Relaxed surfaces of AgBiSe2 (Fd-3m)

Miller indices refer to the conventional cell with roughly a = 11.7 Å. A slab's termination, or an adsorbate's site, needn't be the most stable one. Unless it was free, the lattice is the bulk crystal's, which may come from another functional.

A (100) slab (8 Ag, 8 Bi and 16 Se atoms), relaxed in r2SCAN with the first 16 atoms held:
32
Lattice="8.2605 0 0 0 8.2605 0 0 0 23.299" pbc="T T F"
Se 0.055 0 10.151
Se 4.075 0 10.151
Ag 2.065 2.065 10.189
Bi 6.195 2.065 10.189
Se 0.055 4.13 10.228
Se 4.075 4.13 10.228
Ag 2.065 6.195 10.189
Bi 6.195 6.195 10.189
Bi 0 0 13.11
Bi 4.13 0 13.11
Se 2.065 2.12 13.071
Se 6.195 2.12 13.149
Ag 0 4.13 13.11
Ag 4.13 4.13 13.11
Se 2.065 6.141 13.071
Se 6.195 6.141 13.149
Se 6.195 1.99 7.298
Se 6.195 6.271 7.298
Ag 4.135 0 7.393
Ag 8.256 0 7.393
Se 2.065 2.029 7.4
Bi 0.08 4.13 7.411
Bi 4.05 4.13 7.411
Se 2.065 6.232 7.4
Bi 2.065 2.145 15.888
Ag 6.195 2.06 15.906
Se 4.167 4.13 15.899
Se 8.224 4.13 15.899
Bi 2.065 6.115 15.888
Ag 6.195 6.2 15.906
Se 4.206 0 16.001
Se 8.185 0 16.001

A (100) slab (8 Ag, 8 Bi and 16 Se atoms), relaxed in r2SCAN with the first 16 atoms held:
32
Lattice="8.2605 0 0 0 8.2605 0 0 0 23.299" pbc="T T F"
Se 6.195 1.99 6.048
Se 6.195 6.271 6.048
Ag 4.135 0 6.143
Ag 8.256 0 6.143
Se 2.065 2.029 6.15
Bi 0.08 4.13 6.161
Bi 4.05 4.13 6.161
Se 2.065 6.232 6.15
Se 0.055 0 8.901
Se 4.075 0 8.901
Ag 2.065 2.065 8.939
Bi 6.195 2.065 8.939
Ag 2.065 6.195 8.939
Bi 6.195 6.195 8.939
Se 0.055 4.13 8.978
Se 4.075 4.13 8.978
Bi 4.17 0 11.932
Bi 8.22 0 11.932
Se 6.195 2.113 11.887
Se 6.195 6.147 11.887
Se 2.065 2.151 11.963
Ag 4.196 4.13 12.024
Ag 8.194 4.13 12.024
Se 2.065 6.109 11.963
Bi 2.065 2.142 14.737
Ag 6.195 2.078 14.697
Bi 2.065 6.118 14.737
Ag 6.195 6.182 14.697
Se 4.232 0 14.797
Se 8.159 0 14.797
Se 4.173 4.13 14.794
Se 8.218 4.13 14.794

A (100) slab with O added as an adsorbate (8 Ag, 8 Bi, 1 O and 16 Se atoms), relaxed in r2SCAN with the first 16 atoms held:
33
Lattice="8.2605 0 0 0 8.2605 0 0 0 23.299" pbc="T T F"
Se 6.195 1.99 6.048
Se 6.195 6.271 6.048
Ag 4.135 0 6.143
Ag 8.256 0 6.143
Se 2.065 2.029 6.15
Bi 0.08 4.13 6.161
Bi 4.05 4.13 6.161
Se 2.065 6.232 6.15
Se 0.055 0 8.901
Se 4.075 0 8.901
Ag 2.065 2.065 8.939
Bi 6.195 2.065 8.939
Ag 2.065 6.195 8.939
Bi 6.195 6.195 8.939
Se 0.055 4.13 8.978
Se 4.075 4.13 8.978
Se 6.165 2.116 11.88
Ag 4.117 4.127 11.946
Se 6.177 6.133 11.874
Bi 4.188 8.258 11.934
Bi 8.165 8.254 11.954
Se 2.009 6.125 12.246
Se 2.013 2.129 12.255
Ag 8.222 4.142 12.788
Ag 6.637 2.474 14.651
Se 4.444 4.148 14.704
Ag 6.635 5.788 14.684
Se 4.496 8.236 14.762
Se 7.674 8.257 14.846
Bi 2.429 2.035 14.97
Bi 2.444 6.211 14.957
O 1.215 0.02 15.174
Se 0.333 4.101 15.495

A (100) slab with O added as an adsorbate (8 Ag, 8 Bi, 1 O and 16 Se atoms), relaxed in r2SCAN with the first 16 atoms held:
33
Lattice="8.2605 0 0 0 8.2605 0 0 0 23.299" pbc="T T F"
Se 6.195 1.99 6.048
Se 6.195 6.271 6.048
Ag 4.135 0 6.143
Ag 8.256 0 6.143
Se 2.065 2.029 6.15
Bi 0.08 4.13 6.161
Bi 4.05 4.13 6.161
Se 2.065 6.232 6.15
Se 0.055 0 8.901
Se 4.075 0 8.901
Ag 2.065 2.065 8.939
Bi 6.195 2.065 8.939
Ag 2.065 6.195 8.939
Bi 6.195 6.195 8.939
Se 0.055 4.13 8.978
Se 4.075 4.13 8.978
Bi 4.185 0.012 11.905
Bi 0.005 0.083 11.898
Se 6.095 2.114 11.861
Se 2.137 2.163 11.894
Se 6.249 6.187 11.891
Ag 8.258 4.147 11.966
Se 1.959 6.132 12.143
Ag 4.579 4.279 12.833
Se 7.986 3.645 14.64
Bi 2.157 2.173 14.697
Se 4.281 0.052 14.841
Se 8.147 0.312 14.767
Ag 5.666 2.336 14.807
Ag 6.076 6.4 14.773
Bi 1.804 6.479 14.877
O 8.125 5.373 15.18
Se 3.908 4.37 15.355

A (100) slab with O added as an adsorbate (8 Ag, 8 Bi, 1 O and 16 Se atoms), relaxed in r2SCAN with the first 16 atoms held:
33
Lattice="8.2605 0 0 0 8.2605 0 0 0 23.299" pbc="T T F"
Se 6.195 1.99 6.048
Se 6.195 6.271 6.048
Ag 4.135 0 6.143
Ag 8.256 0 6.143
Se 2.065 2.029 6.15
Bi 0.08 4.13 6.161
Bi 4.05 4.13 6.161
Se 2.065 6.232 6.15
Se 0.055 0 8.901
Se 4.075 0 8.901
Ag 2.065 2.065 8.939
Bi 6.195 2.065 8.939
Ag 2.065 6.195 8.939
Bi 6.195 6.195 8.939
Se 0.055 4.13 8.978
Se 4.075 4.13 8.978
Ag 4.254 4.136 11.662
Bi 8.217 0.003 11.911
Se 6.22 2.105 11.892
Se 6.224 6.164 11.891
Bi 4.203 0.003 11.975
Se 2.06 2.118 12.028
Se 2.057 6.146 12.026
Ag 8.15 4.132 12.194
Se 3.948 4.138 14.284
Se 4.393 0.007 14.798
Se 8.061 0.012 14.815
Bi 2.072 2.011 14.786
Bi 2.078 6.264 14.786
Ag 6.445 2.128 14.853
Se 0.184 4.141 14.916
Ag 6.45 6.153 14.857
O 5.374 4.142 15.296

A (100) slab with S added as an adsorbate (8 Ag, 8 Bi, 1 S and 16 Se atoms), relaxed in r2SCAN with the first 16 atoms held:
33
Lattice="8.2605 0 0 0 8.2605 0 0 0 23.299" pbc="T T F"
Se 6.195 1.99 6.048
Se 6.195 6.271 6.048
Ag 4.135 0 6.143
Ag 8.256 0 6.143
Se 2.065 2.029 6.15
Bi 0.08 4.13 6.161
Bi 4.05 4.13 6.161
Se 2.065 6.232 6.15
Se 0.055 0 8.901
Se 4.075 0 8.901
Ag 2.065 2.065 8.939
Bi 6.195 2.065 8.939
Ag 2.065 6.195 8.939
Bi 6.195 6.195 8.939
Se 0.055 4.13 8.978
Se 4.075 4.13 8.978
Bi 8.259 0.058 11.912
Se 6.212 2.046 11.906
Ag 8.223 4.227 11.859
Se 2.099 6.068 11.87
Se 6.195 6.165 11.89
Bi 4.144 8.207 11.873
Se 2.054 2.165 12.013
Ag 4.372 4.803 13.193
Ag 5.436 2.348 14.456
Se 7.921 3.675 14.576
Se 8.151 0.025 14.748
Bi 2.002 2.044 14.786
Bi 1.792 6.248 14.783
Se 4.078 8.071 14.863
Ag 5.946 6.293 15.352
Se 3.873 4.097 15.626
S 7.907 5.082 16.305

A (100) slab with S added as an adsorbate (8 Ag, 8 Bi, 1 S and 16 Se atoms), relaxed in r2SCAN with the first 16 atoms held:
33
Lattice="8.2605 0 0 0 8.2605 0 0 0 23.299" pbc="T T F"
Se 6.195 1.99 6.048
Se 6.195 6.271 6.048
Ag 4.135 0 6.143
Ag 8.256 0 6.143
Se 2.065 2.029 6.15
Bi 0.08 4.13 6.161
Bi 4.05 4.13 6.161
Se 2.065 6.232 6.15
Se 0.055 0 8.901
Se 4.075 0 8.901
Ag 2.065 2.065 8.939
Bi 6.195 2.065 8.939
Ag 2.065 6.195 8.939
Bi 6.195 6.195 8.939
Se 0.055 4.13 8.978
Se 4.075 4.13 8.978
Ag 4.281 4.134 11.679
Bi 8.201 0.001 11.891
Se 6.242 2.106 11.914
Se 6.244 6.156 11.916
Bi 4.222 0 11.994
Se 2.105 2.121 11.963
Ag 8.22 4.129 11.959
Se 2.104 6.142 11.963
Se 3.899 4.131 14.336
Bi 1.996 2.037 14.72
Se 0.124 4.131 14.692
Bi 1.998 6.223 14.72
Se 4.318 0.001 14.796
Se 8.045 0.002 14.781
Ag 6.334 2.061 15.06
Ag 6.335 6.2 15.053
S 5.263 4.13 16.061

A (100) slab with S added as an adsorbate (8 Ag, 8 Bi, 1 S and 16 Se atoms), relaxed in r2SCAN with the first 16 atoms held:
33
Lattice="8.2605 0 0 0 8.2605 0 0 0 23.299" pbc="T T F"
Se 6.195 1.99 6.048
Se 6.195 6.271 6.048
Ag 4.135 0 6.143
Ag 8.256 0 6.143
Se 2.065 2.029 6.15
Bi 0.08 4.13 6.161
Bi 4.05 4.13 6.161
Se 2.065 6.232 6.15
Se 0.055 0 8.901
Se 4.075 0 8.901
Ag 2.065 2.065 8.939
Bi 6.195 2.065 8.939
Ag 2.065 6.195 8.939
Bi 6.195 6.195 8.939
Se 0.055 4.13 8.978
Se 4.075 4.13 8.978
Bi 4.198 0.001 11.809
Ag 4.189 4.129 11.806
Se 6.123 2.051 11.881
Se 1.919 2.23 11.92
Se 1.92 6.031 11.925
Se 6.124 6.21 11.882
Bi 0.019 8.258 11.949
Ag 8.226 4.13 12.583
Se 4.255 4.13 14.517
Bi 2.308 2.124 14.719
Bi 2.311 6.146 14.723
Ag 6.319 1.778 14.757
Ag 6.31 6.485 14.754
Se 0.103 8.256 14.826
Se 4.315 0.008 14.852
Se 7.35 4.132 15.136
S 1.047 4.135 16.227

A (100) slab (8 Ag, 8 Bi and 16 Se atoms), relaxed in r2SCAN with the first 16 atoms held:
32
Lattice="8.2605 0 0 0 8.2605 0 0 0 23.299" pbc="T T F"
Se 6.195 1.99 6.048
Se 6.195 6.271 6.048
Ag 4.135 0 6.143
Ag 8.256 0 6.143
Se 2.065 2.029 6.15
Bi 0.08 4.13 6.161
Bi 4.05 4.13 6.161
Se 2.065 6.232 6.15
Se 0.055 0 8.901
Se 4.075 0 8.901
Ag 2.065 2.065 8.939
Bi 6.195 2.065 8.939
Ag 2.065 6.195 8.939
Bi 6.195 6.195 8.939
Se 0.055 4.13 8.978
Se 4.075 4.13 8.978
Bi 4.215 0.003 11.912
Se 6.136 2.076 11.923
Se 1.975 2.191 11.949
Ag 4.187 4.131 11.888
Se 6.133 6.187 11.922
Bi 8.251 0 11.953
Se 1.971 6.068 11.95
Ag 0.249 4.131 12.985
Ag 6.718 2.397 14.536
Ag 6.719 5.864 14.532
Se 4.227 4.135 14.64
Bi 2.229 2.093 14.734
Bi 2.229 6.173 14.734
Se 4.188 0.004 14.784
Se 8.201 0.001 14.777
Se 0.095 4.132 15.675

A (100) slab (8 Ag, 8 Bi and 16 Se atoms), relaxed in HSE06+D4 with the first 16 atoms held:
32
Lattice="8.2605 0 0 0 8.2605 0 0 0 23.299" pbc="T T F"
Se 6.195 1.99 6.048
Se 6.195 6.271 6.048
Ag 4.135 0 6.143
Ag 8.256 0 6.143
Se 2.065 2.029 6.15
Bi 0.08 4.13 6.161
Bi 4.05 4.13 6.161
Se 2.065 6.232 6.15
Se 0.055 0 8.901
Se 4.075 0 8.901
Ag 2.065 2.065 8.939
Bi 6.195 2.065 8.939
Ag 2.065 6.195 8.939
Bi 6.195 6.195 8.939
Se 0.055 4.13 8.978
Se 4.075 4.13 8.978
Se 6.195 2.077 11.837
Ag 4.193 4.13 11.83
Ag 8.198 4.13 11.83
Se 6.195 6.183 11.837
Bi 4.173 0 11.873
Bi 8.217 0 11.873
Se 2.065 2.104 11.855
Se 2.065 6.156 11.855
Se 4.144 4.13 14.541
Se 8.247 4.13 14.541
Ag 6.195 2.033 14.581
Bi 2.065 2.159 14.581
Bi 2.065 6.102 14.581
Ag 6.195 6.227 14.581
Se 4.191 0 14.695
Se 8.2 0 14.695

A (100) slab with S added as an adsorbate (8 Ag, 8 Bi, 1 S and 16 Se atoms), relaxed in HSE06+D4 with the first 16 atoms held:
33
Lattice="8.2605 0 0 0 8.2605 0 0 0 23.299" pbc="T T F"
Se 6.195 1.99 6.048
Se 6.195 6.271 6.048
Ag 4.135 0 6.143
Ag 8.256 0 6.143
Se 2.065 2.029 6.15
Bi 0.08 4.13 6.161
Bi 4.05 4.13 6.161
Se 2.065 6.232 6.15
Se 0.055 0 8.901
Se 4.075 0 8.901
Ag 2.065 2.065 8.939
Bi 6.195 2.065 8.939
Ag 2.065 6.195 8.939
Bi 6.195 6.195 8.939
Se 0.055 4.13 8.978
Se 4.075 4.13 8.978
Ag 4.408 4.153 11.616
Bi 8.249 0.012 11.825
Ag 8.239 4.149 11.822
Bi 4.231 0.018 11.928
Se 2.121 2.103 11.879
Se 6.269 2.078 11.873
Se 2.128 6.184 11.873
Se 6.267 6.213 11.87
Se 3.869 4.14 14.187
Se 0.151 4.153 14.5
Bi 1.992 2.058 14.598
Bi 2.007 6.23 14.595
Se 4.3 0.019 14.698
Se 8.092 0.015 14.678
Ag 6.336 2.063 14.858
Ag 6.325 6.235 14.852
S 5.29 4.148 15.844

A (100) slab with S added as an adsorbate (8 Ag, 8 Bi, 1 S and 16 Se atoms), relaxed in HSE06+D4 with the first 16 atoms held:
33
Lattice="8.2605 0 0 0 8.2605 0 0 0 23.299" pbc="T T F"
Se 6.195 1.99 6.048
Se 6.195 6.271 6.048
Ag 4.135 0 6.143
Ag 8.256 0 6.143
Se 2.065 2.029 6.15
Bi 0.08 4.13 6.161
Bi 4.05 4.13 6.161
Se 2.065 6.232 6.15
Se 0.055 0 8.901
Se 4.075 0 8.901
Ag 2.065 2.065 8.939
Bi 6.195 2.065 8.939
Ag 2.065 6.195 8.939
Bi 6.195 6.195 8.939
Se 0.055 4.13 8.978
Se 4.075 4.13 8.978
Ag 4.223 4.129 11.741
Bi 4.203 0.001 11.76
Se 6.113 2.02 11.825
Se 1.918 2.2 11.82
Se 1.919 6.063 11.823
Se 6.114 6.241 11.826
Bi 0.015 0.002 11.887
Ag 8.229 4.132 12.222
Se 4.22 4.132 14.408
Bi 2.31 2.125 14.573
Bi 2.313 6.141 14.574
Se 0.139 0.002 14.728
Ag 6.326 1.736 14.691
Ag 6.324 6.528 14.692
Se 4.3 0 14.751
Se 7.326 4.132 14.757
S 0.951 4.135 15.924
